Relaxed structures: Fm-3m TiN(100) on I4/mmm Ba2ZrS4(001)

5 cells of TiN(100) on 2 of Ba2ZrS4(001), with [031] along [1-10]; the film is strained by +4.8% and +4.8% in the plane and −1.8% along its normal. The learned potential PET-MAD placed the film on the substrate, for up to three pairs of terminations. DFT then relaxed up to 6 Å on each side of the interface, with the rest of the substrate held and the rest of the film rigid, and the same atoms of each slab alone.

The interface (12 Ba, 30 N, 24 S, 30 Ti and 6 Zr atoms), relaxed in r2SCAN+rVV10:
102
Lattice="4.9585 4.9585 0 -4.9585 4.9585 0 0 0 48" pbc="T T F"
S -0.006 4.953 7.075
S 4.953 4.953 7.075
Ba -2.472 2.478 7.51
Ba -2.472 7.436 7.51
S 0.006 2.477 9.649
Zr -4.955 4.956 9.613
S -2.478 4.956 9.648
Zr 0.003 4.956 9.613
S 2.48 4.956 9.648
S 0.006 7.435 9.649
Ba -2.479 2.479 11.885
Ba 2.479 2.479 11.885
S 0 0 12.228
S 0 4.958 12.228
S -2.479 2.479 14.951
S 2.479 2.479 14.951
Ba 0 0 15.294
Ba 0 4.958 15.294
Zr -2.479 2.479 17.53
S 0 2.479 17.53
Zr 2.479 2.479 17.53
S -2.479 4.958 17.53
S 2.479 4.958 17.53
S 0 7.438 17.53
Ba 0 0 19.767
Ba 0 4.958 19.767
S -2.479 2.479 20.109
S 2.479 2.479 20.109
S 0 0 22.833
S 0 4.958 22.833
Ba -2.479 2.479 23.176
Ba 2.479 2.479 23.176
S 2.479 4.958 25.246
Zr 0.003 4.972 25.419
S -0.001 7.437 25.373
Zr -0.003 9.903 25.419
S 0 2.479 25.454
S -2.48 4.958 25.567
Ba 2.452 2.679 27.58
Ba 2.506 7.237 27.581
S 4.665 4.855 27.977
S 0.292 5.061 27.977
N 1.971 3.398 30.524
N 2.981 6.518 30.524
N -1.057 4.448 30.645
Ti 4.062 4.472 30.585
Ti 0.887 5.444 30.584
N -3.91 5.469 30.645
N -0.004 7.437 30.58
Ti -0.004 2.478 30.725
Ti -2.954 3.515 30.772
Ti -2.013 6.403 30.772
Ti 2.039 3.521 32.638
N 3.968 4.463 32.621
N 0.982 5.453 32.621
Ti 2.911 6.395 32.638
N -0.004 2.479 32.657
N -2.98 3.468 32.68
Ti -0.929 4.457 32.71
Ti -4.038 5.46 32.711
N -1.987 6.449 32.68
Ti -0.004 7.436 32.67
Ti -0.004 2.478 34.739
Ti -3.011 3.452 34.747
N 1.981 3.471 34.741
Ti 3.943 4.489 34.718
Ti 1.008 5.429 34.718
N 2.969 6.445 34.741
Ti -1.956 6.463 34.747
N -0.995 4.46 34.769
N -3.971 5.456 34.769
N -0.004 7.437 34.757
N -0.002 2.478 36.806
N -2.977 3.47 36.806
Ti 1.977 3.471 36.824
Ti -0.998 4.463 36.824
N 3.965 4.461 36.806
Ti -3.973 5.455 36.824
N 0.99 5.453 36.806
N -1.985 6.445 36.806
Ti 2.969 6.446 36.824
Ti -0.006 7.438 36.824
Ti -0.004 2.478 38.88
Ti -2.979 3.47 38.88
N 1.981 3.469 38.9
N -0.994 4.461 38.9
Ti 3.963 4.462 38.88
N -3.969 5.453 38.9
Ti 0.988 5.453 38.88
Ti -1.987 6.445 38.88
N 2.973 6.444 38.9
N -0.002 7.436 38.9
Ti 1.981 3.469 40.838
Ti -0.994 4.461 40.838
Ti -3.969 5.452 40.838
Ti 2.973 6.444 40.838
Ti -0.002 7.436 40.838
N -0.001 2.479 40.98
N -2.976 3.471 40.98
N 3.966 4.462 40.98
N 0.991 5.454 40.98
N -1.984 6.446 40.98

The strained slab of Fm-3m TiN(100) alone (30 N and 30 Ti atoms), relaxed in r2SCAN+rVV10:
60
Lattice="4.9585 4.9585 0 -4.9585 4.9585 0 0 0 24" pbc="T T F"
N 1.98 3.471 6.791
N -0.995 4.463 6.791
N -3.97 5.454 6.791
N 2.972 6.446 6.791
N -0.003 7.438 6.791
Ti -0.004 2.479 6.933
Ti -2.979 3.47 6.933
Ti 3.963 4.462 6.933
Ti 0.988 5.454 6.933
Ti -1.987 6.446 6.933
N -0.004 2.479 8.871
N -2.979 3.471 8.871
Ti 1.98 3.471 8.908
Ti -0.995 4.463 8.908
N 3.963 4.463 8.871
Ti -3.971 5.455 8.908
N 0.988 5.454 8.871
N -1.987 6.446 8.871
Ti 2.971 6.446 8.908
Ti -0.004 7.438 8.908
Ti -0.004 2.48 10.953
Ti -2.979 3.471 10.953
N 1.98 3.471 10.983
N -0.995 4.463 10.983
Ti 3.963 4.463 10.953
N -3.97 5.455 10.983
Ti 0.988 5.455 10.953
Ti -1.987 6.447 10.953
N 2.971 6.446 10.983
N -0.004 7.438 10.983
N -0.001 2.479 13.027
N -2.976 3.471 13.027
Ti 1.978 3.473 13.045
Ti -0.997 4.464 13.045
N 3.966 4.463 13.027
Ti -3.973 5.456 13.045
N 0.991 5.454 13.027
N -1.985 6.446 13.027
Ti 2.969 6.448 13.045
Ti -0.006 7.439 13.045
Ti -0.003 2.479 15.101
Ti -2.978 3.471 15.101
N 1.982 3.471 15.121
N -0.993 4.462 15.121
Ti 3.964 4.463 15.101
N -3.968 5.454 15.121
Ti 0.988 5.455 15.101
Ti -1.987 6.446 15.101
N 2.974 6.446 15.121
N -0.002 7.437 15.121
Ti 1.981 3.47 17.059
Ti -0.994 4.462 17.059
Ti -3.969 5.454 17.059
Ti 2.973 6.446 17.059
Ti -0.002 7.437 17.059
N 0 2.48 17.201
N -2.975 3.472 17.201
N 3.967 4.464 17.201
N 0.992 5.455 17.201
N -1.984 6.447 17.201
